Relaxed structures from a DFT study of Sn on Se's site in free-standing monolayer 2H-WSe2

They can include metastable forms and reference structures, such as a clean host or a free molecule. Learned potentials proposed many of the starting structures, and made any amorphous part.

A slab (Se71SnW36, charge +2), relaxed in r2SCAN+rVV10:
108
Lattice="19.7951 0 0 -9.8975 17.143 0 0 0 19" pbc="T T F"
Se -0.002 1.905 7.351
Se 3.297 1.929 7.513
Se 16.498 1.931 7.518
Se -1.672 4.747 7.519
Se 1.669 4.749 7.515
Se -8.273 16.179 7.514
Se 8.269 16.18 7.515
Se 6.6 1.914 7.573
Se 9.899 1.912 7.588
Se 13.196 1.914 7.577
Se 4.959 4.768 7.574
Se 8.253 4.765 7.589
Se 11.545 4.765 7.592
Se 14.836 4.767 7.58
Se -3.308 7.614 7.579
Se -0.001 7.619 7.566
Se 3.307 7.616 7.574
Se 6.604 7.62 7.588
Se 9.899 7.618 7.598
Se 13.193 7.618 7.592
Se -4.955 10.47 7.589
Se -1.654 10.473 7.575
Se 1.652 10.474 7.573
Se 4.954 10.472 7.586
Se 8.25 10.47 7.588
Se 11.546 10.469 7.589
Se -6.606 13.326 7.573
Se -3.303 13.329 7.573
Se -0.001 13.332 7.577
Se 3.302 13.33 7.573
Se 6.605 13.327 7.573
Se 9.897 13.32 7.574
Se -4.949 16.189 7.562
Se -1.649 16.194 7.572
Se 1.649 16.194 7.573
Se 4.948 16.19 7.564
W -0.001 0.12 9.112
W -1.545 2.796 9.116
W 1.544 2.796 9.111
W 3.253 0.026 9.183
W 6.592 0.006 9.233
W 9.897 0 9.244
W 13.202 0.006 9.237
W 16.541 0.025 9.187
W 4.927 2.858 9.227
W 14.868 2.858 9.233
W -3.289 5.694 9.234
W 0 5.662 9.188
W 3.29 5.695 9.228
W -1.653 8.563 9.238
W 1.653 8.562 9.236
W -3.3 11.427 9.246
W -0.001 11.421 9.24
W 3.3 11.428 9.244
W -4.959 14.286 9.234
W -1.656 14.289 9.239
W 1.655 14.289 9.239
W 4.958 14.287 9.235
W 8.259 14.303 9.228
W 11.535 14.303 9.227
W 8.242 2.86 9.252
W 11.553 2.86 9.255
W 6.601 5.715 9.253
W 9.898 5.712 9.263
W 13.195 5.715 9.258
W 4.949 8.564 9.252
W 8.247 8.571 9.262
W 11.548 8.571 9.264
W 14.846 8.564 9.257
W 6.604 11.432 9.252
W 9.897 11.425 9.253
W 13.19 11.431 9.253
Se 3.208 1.899 10.846
Se 16.59 1.9 10.85
Se 1.602 4.684 10.848
Se -8.291 16.272 10.846
Se 8.292 16.27 10.847
Se 6.574 1.903 10.904
Se 9.896 1.901 10.916
Se 13.22 1.902 10.908
Se -1.599 4.682 10.851
Se 4.937 4.754 10.903
Se 8.243 4.758 10.926
Se 11.55 4.758 10.929
Se 14.859 4.754 10.909
Se -3.286 7.599 10.91
Se 0 7.576 10.878
Se 3.288 7.599 10.906
Se 6.594 7.617 10.925
Se 9.897 7.619 10.93
Se 13.201 7.617 10.93
Se -4.948 10.478 10.917
Se -1.648 10.468 10.908
Se 1.647 10.468 10.907
Se 4.947 10.477 10.914
Se 8.247 10.481 10.925
Se 11.547 10.481 10.926
Se -3.306 13.34 10.906
Se -0.001 13.333 10.902
Se 3.305 13.339 10.906
Se 9.897 13.347 10.903
Se -6.61 13.354 10.905
Se 6.609 13.353 10.905
Se -4.987 16.212 10.873
Se -1.66 16.193 10.905
Se 1.657 16.192 10.907
Se 4.986 16.211 10.876
Sn 0.033 1.909 11.649

A slab (Se71SnW36, net moment 2 μB), relaxed in r2SCAN+rVV10:
108
Lattice="19.7951 0 0 -9.8975 17.143 0 0 0 19" pbc="T T F"
Se 0.001 1.904 7.506
Se 3.3 1.908 7.557
Se 6.597 1.906 7.586
Se 9.897 1.906 7.589
Se 13.197 1.906 7.582
Se 16.496 1.909 7.553
Se -1.653 4.76 7.554
Se 1.654 4.759 7.557
Se 4.949 4.761 7.585
Se 8.247 4.761 7.59
Se 11.547 4.761 7.588
Se 14.846 4.762 7.581
Se -3.3 7.618 7.583
Se 0.001 7.617 7.581
Se 3.301 7.616 7.585
Se 6.598 7.618 7.59
Se 9.897 7.619 7.59
Se 13.197 7.619 7.588
Se -4.949 10.476 7.589
Se -1.649 10.476 7.585
Se 1.651 10.475 7.585
Se 4.951 10.475 7.589
Se 8.248 10.476 7.589
Se 11.548 10.476 7.589
Se -6.599 13.333 7.585
Se -3.299 13.333 7.586
Se 0 13.333 7.587
Se 3.3 13.332 7.584
Se 6.601 13.333 7.583
Se 9.899 13.332 7.583
Se -8.25 16.187 7.557
Se -4.949 16.191 7.583
Se -1.65 16.191 7.586
Se 1.649 16.19 7.584
Se 4.95 16.19 7.579
Se 8.253 16.188 7.554
W 0.001 0.047 9.191
W 3.282 0.009 9.232
W 6.596 0.001 9.249
W 13.2 0.001 9.245
W 16.514 0.009 9.227
W -1.608 2.833 9.19
W 1.609 2.833 9.192
W 4.938 2.856 9.243
W 14.857 2.855 9.238
W -3.293 5.705 9.239
W 0 5.693 9.229
W 3.293 5.704 9.243
W -1.649 8.568 9.247
W 1.65 8.567 9.248
W -8.251 14.295 9.242
W -4.951 14.287 9.249
W 1.652 14.286 9.25
W 4.952 14.287 9.246
W 8.254 14.295 9.24
W 9.898 -0.001 9.252
W 8.245 2.856 9.254
W 11.55 2.856 9.252
W 6.597 5.713 9.253
W 9.898 5.713 9.254
W 13.199 5.713 9.25
W -4.946 8.569 9.252
W 4.947 8.568 9.254
W 8.248 8.571 9.255
W 11.548 8.571 9.254
W -6.599 11.431 9.254
W -3.298 11.428 9.252
W 0.001 11.426 9.25
W 3.3 11.428 9.251
W 6.6 11.431 9.253
W 9.898 11.43 9.252
W -1.65 14.286 9.251
Se 3.252 1.903 10.895
Se 6.585 1.904 10.914
Se 9.899 1.904 10.917
Se 13.211 1.904 10.91
Se 16.542 1.903 10.89
Se -1.626 4.721 10.892
Se 1.624 4.721 10.893
Se 4.94 4.757 10.912
Se 8.246 4.76 10.919
Se 11.55 4.76 10.917
Se 14.855 4.756 10.908
Se -3.292 7.607 10.911
Se 0 7.601 10.902
Se 3.293 7.607 10.913
Se 6.596 7.617 10.919
Se 9.898 7.618 10.919
Se 13.2 7.617 10.917
Se -4.947 10.475 10.917
Se -1.648 10.471 10.915
Se 1.65 10.472 10.915
Se 4.949 10.477 10.917
Se 8.248 10.479 10.919
Se 11.548 10.478 10.918
Se -6.604 13.344 10.914
Se -3.301 13.335 10.916
Se 0.002 13.333 10.915
Se 3.303 13.336 10.914
Se 6.605 13.345 10.911
Se 9.898 13.343 10.91
Se -8.271 16.231 10.894
Se -4.963 16.199 10.905
Se -1.652 16.191 10.916
Se 1.655 16.191 10.914
Se 4.965 16.199 10.9
Se 8.271 16.232 10.891
Sn -0.002 1.905 11.494

A slab (Se71SnW36), relaxed in r2SCAN+rVV10:
108
Lattice="19.7951 0 0 -9.8975 17.143 0 0 0 19" pbc="T T F"
Se -0.004 1.87 7.488
Se -1.663 4.78 7.541
Se 1.661 4.774 7.547
Se 3.247 1.913 7.605
Se 6.577 1.911 7.625
Se 9.897 1.91 7.633
Se 13.217 1.911 7.624
Se 16.544 1.914 7.602
Se 4.942 4.75 7.614
Se 8.243 4.752 7.629
Se 11.55 4.752 7.627
Se 14.85 4.751 7.611
Se -3.305 7.628 7.589
Se 0.001 7.649 7.571
Se 3.305 7.624 7.593
Se 6.597 7.605 7.613
Se 9.896 7.601 7.618
Se 13.197 7.606 7.609
Se -4.948 10.473 7.598
Se -1.65 10.494 7.59
Se 1.653 10.493 7.592
Se 4.949 10.473 7.602
Se 8.245 10.457 7.603
Se 11.549 10.457 7.601
Se -6.592 13.32 7.591
Se -3.297 13.342 7.6
Se 3.301 13.343 7.604
Se 6.595 13.322 7.594
Se 9.897 13.304 7.581
Se 0.002 13.351 7.606
Se -8.24 16.159 7.558
Se -4.952 16.196 7.6
Se -1.652 16.204 7.619
Se 1.655 16.205 7.62
Se 4.958 16.198 7.605
Se 8.246 16.164 7.564
W -1.497 2.921 9.191
W 1.486 2.906 9.193
W -0.003 5.719 9.217
W -1.651 8.583 9.247
W 1.651 8.583 9.249
W 8.258 14.27 9.243
W 11.541 14.268 9.24
W -9.886 17.14 9.205
W -6.64 17.113 9.247
W 6.644 17.121 9.25
W 6.582 0.003 9.281
W 9.899 0.003 9.289
W 13.215 0.004 9.282
W 4.906 2.854 9.276
W 8.233 2.852 9.295
W 11.561 2.853 9.295
W 14.887 2.857 9.274
W -3.28 5.718 9.251
W 3.277 5.714 9.256
W 6.585 5.707 9.284
W 9.897 5.704 9.291
W 13.208 5.709 9.282
W -4.946 8.569 9.265
W 4.945 8.568 9.269
W 8.245 8.56 9.277
W 11.549 8.56 9.275
W -3.299 11.434 9.262
W 0.001 11.438 9.26
W 3.302 11.434 9.265
W 6.6 11.422 9.266
W 9.898 11.411 9.261
W 13.197 11.421 9.262
W -4.953 14.287 9.261
W -1.652 14.292 9.273
W 1.655 14.293 9.275
W 4.957 14.289 9.265
Se 3.155 1.903 10.881
Se 6.557 1.903 10.949
Se 13.238 1.905 10.949
Se 16.637 1.914 10.883
Se -1.599 4.77 10.91
Se 1.592 4.763 10.909
Se 4.914 4.757 10.937
Se 14.879 4.76 10.934
Se -3.285 7.62 10.92
Se -0.001 7.621 10.899
Se 3.284 7.618 10.923
Se 6.588 7.616 10.943
Se 9.898 7.615 10.946
Se 13.207 7.617 10.94
Se -4.946 10.477 10.928
Se -1.648 10.48 10.921
Se 1.649 10.48 10.923
Se 4.947 10.477 10.931
Se 8.248 10.471 10.933
Se 11.549 10.471 10.932
Se -6.607 13.332 10.92
Se -3.307 13.336 10.931
Se 0.001 13.336 10.934
Se 3.309 13.338 10.933
Se 6.611 13.335 10.923
Se 9.899 13.321 10.915
Se -8.275 16.18 10.911
Se -4.979 16.193 10.927
Se -1.659 16.192 10.945
Se 1.662 16.193 10.946
Se 4.983 16.197 10.929
Se 8.287 16.187 10.909
Se 9.898 1.904 10.957
Se 8.236 4.758 10.955
Se 11.558 4.759 10.954
Sn -0.004 1.798 11.512

A slab (Se71SnW36, charge +1, net moment 1 μB), relaxed in r2SCAN+rVV10:
108
Lattice="19.7951 0 0 -9.8975 17.143 0 0 0 19" pbc="T T F"
Se -0.023 1.902 7.426
Se 3.291 1.92 7.543
Se 16.492 1.92 7.539
Se -1.671 4.775 7.521
Se -8.25 16.168 7.521
Se 6.597 1.911 7.587
Se 9.896 1.909 7.597
Se 13.195 1.91 7.587
Se 1.651 4.732 7.558
Se 4.944 4.761 7.596
Se 8.241 4.763 7.601
Se 11.537 4.764 7.594
Se 14.831 4.768 7.574
Se -3.307 7.627 7.574
Se 0.003 7.621 7.577
Se 3.301 7.606 7.597
Se 6.594 7.616 7.606
Se 9.889 7.618 7.602
Se 13.187 7.622 7.588
Se -4.951 10.476 7.585
Se -1.645 10.478 7.582
Se 1.659 10.474 7.593
Se 4.954 10.472 7.607
Se 8.244 10.473 7.602
Se 11.542 10.472 7.591
Se -6.596 13.322 7.574
Se -3.291 13.33 7.579
Se 0.01 13.334 7.591
Se 3.31 13.333 7.597
Se 6.61 13.336 7.597
Se 9.894 13.326 7.584
Se -4.937 16.185 7.567
Se -1.641 16.192 7.585
Se 1.657 16.193 7.592
Se 4.959 16.195 7.588
Se 8.271 16.196 7.554
W 3.271 0.002 9.202
W 6.598 0.001 9.244
W 16.532 0.031 9.22
W 0.068 0.083 9.152
W 1.548 2.76 9.157
W 4.926 2.848 9.246
W -1.592 2.865 9.153
W 14.86 2.866 9.235
W -0.021 5.68 9.211
W 16.495 5.711 9.227
W -1.653 8.567 9.242
W -3.297 11.428 9.248
W -8.246 14.294 9.232
W -4.949 14.282 9.237
W -1.648 14.286 9.25
W 8.268 14.306 9.247
W 9.901 0.001 9.257
W 13.208 0.008 9.253
W 8.24 2.856 9.263
W 11.55 2.86 9.26
W 3.28 5.687 9.253
W 6.591 5.709 9.268
W 9.892 5.713 9.267
W 13.191 5.718 9.253
W 1.649 8.562 9.254
W 4.943 8.562 9.271
W 8.243 8.57 9.271
W 11.544 8.572 9.261
W 14.843 8.57 9.25
W -6.6 11.429 9.251
W 0.003 11.425 9.254
W 3.303 11.429 9.265
W 6.604 11.435 9.27
W 9.899 11.429 9.26
W 1.659 14.289 9.259
W 4.963 14.294 9.259
Se 3.222 1.876 10.874
Se 6.578 1.897 10.917
Se 9.898 1.904 10.925
Se 13.219 1.912 10.915
Se 16.568 1.926 10.874
Se -1.637 4.73 10.879
Se 1.582 4.672 10.869
Se 4.928 4.744 10.922
Se 8.242 4.756 10.933
Se 11.549 4.762 10.927
Se 14.853 4.765 10.905
Se -3.296 7.609 10.906
Se -0.007 7.588 10.895
Se 3.281 7.594 10.925
Se 6.592 7.613 10.937
Se 9.897 7.619 10.932
Se 13.199 7.62 10.922
Se -4.947 10.477 10.915
Se -1.649 10.469 10.914
Se 1.648 10.468 10.923
Se 4.949 10.476 10.933
Se 8.251 10.481 10.934
Se 11.551 10.48 10.925
Se -6.6 13.344 10.906
Se -3.301 13.335 10.911
Se 0.002 13.333 10.918
Se 3.31 13.341 10.926
Se 9.908 13.347 10.913
Se 6.618 13.358 10.924
Se -8.251 16.23 10.878
Se -4.97 16.198 10.887
Se -1.653 16.19 10.916
Se 1.661 16.196 10.922
Se 4.985 16.215 10.903
Se 8.314 16.277 10.869
Sn -0.044 1.9 11.574

A slab (Se71SnW36, charge +1, net moment 1 μB), relaxed in HSE06:
108
Lattice="19.7233 0 0 -9.8616 17.0809 0 0 0 19" pbc="T T F"
Se -0.02 1.909 7.424
Se 3.294 1.913 7.52
Se 16.418 1.909 7.518
Se -1.663 4.753 7.519
Se -8.229 16.12 7.521
Se 6.579 1.903 7.57
Se 9.86 1.901 7.58
Se 13.141 1.902 7.569
Se 1.646 4.714 7.552
Se 4.929 4.748 7.584
Se 8.213 4.75 7.587
Se 11.494 4.75 7.581
Se 14.776 4.754 7.563
Se -3.295 7.596 7.57
Se 0.003 7.586 7.575
Se 3.29 7.576 7.593
Se 6.571 7.593 7.598
Se 9.853 7.596 7.594
Se 13.139 7.598 7.581
Se -4.935 10.438 7.581
Se -1.64 10.434 7.578
Se 1.652 10.431 7.589
Se 4.937 10.434 7.602
Se 8.215 10.441 7.599
Se 11.498 10.44 7.588
Se -6.578 13.279 7.571
Se -3.28 13.278 7.571
Se 0.009 13.279 7.581
Se 3.297 13.28 7.588
Se 6.588 13.29 7.593
Se 9.857 13.286 7.584
Se -4.917 16.123 7.553
Se -1.634 16.129 7.57
Se 1.648 16.129 7.577
Se 4.936 16.131 7.574
Se 8.245 16.145 7.551
W 0.063 0.11 9.144
W 1.582 2.736 9.143
W -1.619 2.831 9.139
W 3.269 0.011 9.186
W 6.577 0.001 9.225
W 9.865 -0.001 9.238
W 13.155 0.007 9.234
W 16.462 0.035 9.204
W 4.916 2.837 9.227
W 8.213 2.847 9.243
W 11.505 2.85 9.24
W 14.798 2.853 9.216
W -0.017 5.652 9.205
W 3.272 5.663 9.242
W 13.142 5.697 9.238
W 16.433 5.684 9.217
W -1.646 8.53 9.235
W 1.643 8.526 9.247
W 14.79 8.538 9.241
W -6.578 11.391 9.244
W -3.285 11.384 9.239
W 0.003 11.38 9.244
W -4.931 14.231 9.225
W -1.642 14.232 9.235
W 1.651 14.235 9.244
W 4.942 14.241 9.246
W -8.218 14.252 9.228
W 8.236 14.263 9.242
W 6.569 5.689 9.254
W 9.856 5.694 9.251
W 4.926 8.531 9.262
W 8.214 8.543 9.261
W 11.502 8.544 9.252
W 3.29 11.385 9.256
W 6.58 11.396 9.262
W 9.863 11.394 9.255
Se 3.237 1.867 10.862
Se 6.561 1.89 10.893
Se 9.862 1.896 10.902
Se 13.163 1.904 10.893
Se 16.481 1.914 10.862
Se 1.585 4.643 10.855
Se -1.635 4.696 10.863
Se 4.918 4.725 10.904
Se 8.214 4.738 10.913
Se 11.506 4.744 10.907
Se 14.794 4.743 10.887
Se -3.286 7.575 10.893
Se -0.007 7.554 10.885
Se 3.271 7.562 10.912
Se 6.57 7.585 10.922
Se 9.861 7.591 10.917
Se 13.15 7.591 10.907
Se -4.93 10.439 10.902
Se -1.644 10.428 10.901
Se 1.641 10.427 10.91
Se 4.931 10.438 10.92
Se 8.221 10.445 10.923
Se 11.509 10.445 10.914
Se -6.575 13.301 10.894
Se -3.289 13.287 10.895
Se 0.001 13.284 10.901
Se 3.295 13.292 10.91
Se 6.591 13.313 10.912
Se 9.871 13.307 10.905
Se -4.947 16.141 10.868
Se -1.647 16.132 10.894
Se 1.652 16.137 10.9
Se -8.218 16.192 10.862
Se 4.959 16.156 10.884
Se 8.275 16.234 10.856
Sn -0.037 1.921 11.576

A slab (Se71SnW36, net moment 2 μB), relaxed in HSE06:
108
Lattice="19.7233 0 0 -9.8616 17.0809 0 0 0 19" pbc="T T F"
Se 0 1.898 7.504
Se 3.291 1.902 7.552
Se 6.576 1.9 7.587
Se 9.862 1.9 7.595
Se 13.148 1.9 7.588
Se 16.433 1.902 7.554
Se -1.649 4.745 7.553
Se 1.649 4.745 7.553
Se 4.934 4.746 7.585
Se 8.22 4.745 7.596
Se 11.505 4.745 7.596
Se 14.79 4.746 7.587
Se -3.29 7.591 7.588
Se 0 7.592 7.583
Se 3.29 7.591 7.587
Se 6.576 7.592 7.596
Se 9.862 7.591 7.6
Se 13.148 7.592 7.596
Se -4.932 10.437 7.595
Se -1.644 10.439 7.59
Se 1.645 10.439 7.59
Se 4.933 10.437 7.595
Se 8.218 10.437 7.596
Se 11.505 10.437 7.596
Se -6.576 13.283 7.587
Se -3.287 13.284 7.59
Se 0 13.285 7.592
Se 3.287 13.284 7.59
Se 6.576 13.283 7.588
Se 9.862 13.281 7.586
Se -8.221 16.127 7.553
Se -4.93 16.131 7.582
Se -1.642 16.132 7.59
Se 1.643 16.132 7.59
Se 4.93 16.131 7.583
Se 8.22 16.127 7.553
W 0 0.043 9.183
W 3.27 0.01 9.223
W 6.572 0.002 9.246
W 13.152 0.002 9.248
W 16.454 0.01 9.225
W -1.607 2.825 9.183
W 1.607 2.825 9.182
W 4.92 2.846 9.238
W 14.804 2.846 9.24
W -3.281 5.684 9.239
W 0 5.673 9.224
W 3.281 5.684 9.238
W -1.644 8.537 9.247
W 1.644 8.536 9.247
W -8.223 14.244 9.239
W -4.934 14.236 9.246
W 4.934 14.235 9.247
W 8.223 14.244 9.239
W 9.862 0 9.254
W 8.215 2.846 9.255
W 11.509 2.847 9.256
W 6.573 5.692 9.255
W 9.862 5.693 9.26
W 13.151 5.693 9.256
W -4.929 8.538 9.256
W 4.929 8.538 9.255
W 8.218 8.541 9.26
W 11.506 8.541 9.26
W -6.576 11.39 9.256
W -3.287 11.387 9.253
W 0 11.385 9.252
W 3.287 11.387 9.254
W 6.576 11.39 9.256
W 9.862 11.389 9.255
W -1.645 14.235 9.252
W 1.645 14.235 9.252
Se 3.241 1.896 10.884
Se 6.559 1.898 10.908
Se 9.862 1.897 10.916
Se 13.164 1.898 10.91
Se 16.484 1.896 10.886
Se -1.618 4.704 10.885
Se 1.619 4.704 10.885
Se 4.921 4.738 10.906
Se 8.215 4.742 10.919
Se 11.509 4.743 10.919
Se 14.803 4.739 10.907
Se -3.279 7.578 10.909
Se 0 7.571 10.896
Se 3.28 7.578 10.909
Se 6.571 7.589 10.919
Se 9.862 7.591 10.922
Se 13.152 7.59 10.919
Se -4.93 10.439 10.916
Se -1.643 10.433 10.912
Se 1.643 10.433 10.912
Se 4.93 10.438 10.916
Se 8.218 10.442 10.919
Se 11.505 10.442 10.919
Se -6.582 13.298 10.909
Se -3.291 13.288 10.912
Se 0 13.285 10.913
Se 3.291 13.288 10.913
Se 6.582 13.298 10.909
Se 9.862 13.297 10.906
Se -4.948 16.142 10.896
Se -1.649 16.134 10.912
Se 1.649 16.134 10.913
Se 4.948 16.142 10.897
Se -8.24 16.173 10.885
Se 8.241 16.174 10.885
Sn 0.001 1.897 11.496

A slab (Se71SnW36), relaxed in HSE06:
108
Lattice="19.7233 0 0 -9.8616 17.0809 0 0 0 19" pbc="T T F"
Se -0.001 1.865 7.489
Se -1.657 4.761 7.537
Se 1.656 4.76 7.538
Se 3.236 1.908 7.6
Se 6.552 1.905 7.619
Se 9.862 1.904 7.626
Se 13.171 1.905 7.619
Se 16.487 1.908 7.599
Se 4.925 4.733 7.607
Se 8.214 4.735 7.622
Se 11.509 4.735 7.621
Se 14.798 4.733 7.607
Se -3.293 7.598 7.584
Se 0 7.624 7.562
Se 3.293 7.598 7.585
Se 6.574 7.578 7.605
Se 9.862 7.574 7.611
Se 13.15 7.578 7.604
Se -4.931 10.435 7.593
Se 4.931 10.435 7.593
Se 8.215 10.419 7.596
Se 11.508 10.419 7.596
Se -1.646 10.457 7.583
Se 1.646 10.457 7.584
Se -6.57 13.273 7.587
Se -3.287 13.295 7.595
Se 0 13.304 7.598
Se 3.288 13.296 7.595
Se 6.571 13.273 7.587
Se 9.862 13.256 7.576
Se -8.212 16.102 7.557
Se -4.938 16.139 7.597
Se -1.648 16.147 7.613
Se 1.648 16.147 7.613
Se 4.939 16.14 7.598
Se 8.214 16.104 7.559
W -1.492 2.908 9.183
W 1.489 2.906 9.184
W -3.267 5.696 9.244
W -0.001 5.702 9.205
W 3.266 5.695 9.245
W -1.645 8.553 9.237
W 1.645 8.553 9.237
W 0 11.397 9.249
W 8.227 14.217 9.234
W 11.497 14.217 9.234
W -9.859 17.075 9.2
W -6.617 17.056 9.24
W 6.618 17.057 9.241
W 6.557 0.004 9.272
W 9.862 0.004 9.279
W 13.166 0.004 9.272
W 4.889 2.847 9.267
W 8.204 2.843 9.285
W 11.519 2.843 9.285
W 14.834 2.847 9.267
W 6.562 5.688 9.274
W 9.862 5.684 9.281
W 13.161 5.688 9.273
W -4.928 8.539 9.257
W 4.928 8.538 9.257
W 8.215 8.529 9.266
W 11.508 8.529 9.266
W -3.288 11.393 9.252
W 3.289 11.393 9.252
W 6.575 11.38 9.254
W 9.862 11.37 9.251
W 13.149 11.38 9.254
W -4.937 14.236 9.253
W -1.648 14.241 9.263
W 1.648 14.242 9.263
W 4.938 14.237 9.254
Se 3.147 1.902 10.872
Se 6.534 1.898 10.936
Se 9.862 1.898 10.943
Se 13.189 1.898 10.936
Se 16.576 1.904 10.872
Se 4.897 4.743 10.924
Se 8.207 4.742 10.941
Se 11.517 4.742 10.941
Se 14.826 4.743 10.924
Se -1.587 4.754 10.897
Se 1.586 4.753 10.897
Se -3.272 7.593 10.907
Se 0 7.596 10.885
Se 3.272 7.593 10.908
Se 6.564 7.59 10.928
Se 9.862 7.588 10.932
Se 13.159 7.59 10.928
Se -4.928 10.439 10.916
Se -1.642 10.443 10.907
Se 1.642 10.443 10.908
Se 4.928 10.439 10.916
Se 8.217 10.433 10.919
Se 11.507 10.433 10.919
Se -6.584 13.284 10.909
Se -3.295 13.289 10.918
Se 0 13.288 10.919
Se 3.296 13.289 10.918
Se 6.585 13.285 10.909
Se 9.862 13.272 10.903
Se -8.248 16.121 10.9
Se -4.962 16.136 10.915
Se -1.654 16.135 10.931
Se 1.655 16.135 10.931
Se 4.963 16.136 10.915
Se 8.25 16.123 10.9
Sn -0.001 1.789 11.511

A slab (Se71SnW36), relaxed in HSE06:
108
Lattice="19.7233 0 0 -9.8616 17.0809 0 0 0 19" pbc="T T F"
Se 0.004 1.9 7.502
Se 3.293 1.901 7.546
Se 1.648 4.747 7.547
Se 6.576 1.9 7.582
Se 9.862 1.9 7.589
Se 13.15 1.901 7.583
Se 16.437 1.903 7.554
Se -1.65 4.74 7.558
Se 4.934 4.747 7.58
Se 8.22 4.746 7.59
Se 11.506 4.745 7.591
Se 14.791 4.746 7.584
Se -3.289 7.59 7.586
Se -0.001 7.591 7.58
Se 3.29 7.592 7.582
Se 6.576 7.593 7.59
Se 9.863 7.592 7.595
Se 13.149 7.592 7.593
Se -4.933 10.437 7.593
Se -1.645 10.438 7.587
Se 1.644 10.438 7.585
Se 4.933 10.438 7.589
Se 8.219 10.438 7.592
Se 11.506 10.438 7.594
Se -6.577 13.283 7.586
Se -3.288 13.284 7.587
Se -0.001 13.285 7.587
Se 3.287 13.284 7.584
Se 6.578 13.284 7.583
Se 9.863 13.283 7.584
Se -8.224 16.128 7.556
Se -4.932 16.131 7.581
Se -1.644 16.132 7.585
Se 1.642 16.132 7.584
Se 4.929 16.13 7.574
Se 8.223 16.13 7.554
W 3.267 0.01 9.222
W 6.571 0.003 9.242
W 9.861 0 9.247
W 13.152 0.001 9.241
W 16.448 0.008 9.22
W -0.001 0.053 9.186
W -1.599 2.816 9.188
W 1.615 2.828 9.176
W 4.921 2.845 9.233
W 8.215 2.847 9.249
W 11.509 2.846 9.25
W 14.804 2.846 9.236
W -3.282 5.683 9.239
W -0.003 5.672 9.223
W 3.281 5.686 9.233
W 6.573 5.693 9.248
W -1.643 8.537 9.245
W 1.645 8.536 9.242
W 4.93 8.538 9.249
W 0 11.385 9.247
W 3.287 11.387 9.248
W -8.223 14.244 9.239
W -4.934 14.236 9.245
W -1.645 14.235 9.247
W 1.645 14.235 9.246
W 4.934 14.236 9.241
W 8.224 14.245 9.237
W 9.862 5.692 9.254
W 13.151 5.692 9.252
W -4.929 8.537 9.253
W 8.218 8.541 9.254
W 11.506 8.541 9.256
W -6.576 11.39 9.254
W -3.287 11.387 9.251
W 6.576 11.391 9.25
W 9.862 11.389 9.252
Se 3.242 1.899 10.881
Se 6.56 1.899 10.903
Se 9.862 1.897 10.909
Se 13.163 1.896 10.903
Se 16.481 1.891 10.883
Se -1.618 4.703 10.885
Se 1.621 4.703 10.88
Se 4.921 4.739 10.899
Se 8.214 4.743 10.912
Se 11.508 4.742 10.914
Se 14.802 4.738 10.904
Se -3.279 7.579 10.907
Se 0.001 7.571 10.893
Se 3.281 7.579 10.903
Se 6.571 7.589 10.912
Se 9.861 7.591 10.916
Se 13.152 7.589 10.915
Se -4.93 10.439 10.913
Se -1.642 10.434 10.909
Se 1.644 10.433 10.907
Se 4.93 10.439 10.91
Se 8.217 10.442 10.914
Se 11.505 10.442 10.916
Se -6.581 13.298 10.907
Se -3.29 13.289 10.909
Se 0.001 13.285 10.907
Se 3.291 13.288 10.906
Se 6.581 13.299 10.904
Se 9.861 13.297 10.905
Se -4.948 16.143 10.893
Se -1.648 16.134 10.907
Se 1.648 16.133 10.906
Se 4.945 16.14 10.892
Se -8.241 16.176 10.885
Se 8.237 16.177 10.881
Sn -0.018 1.893 11.499
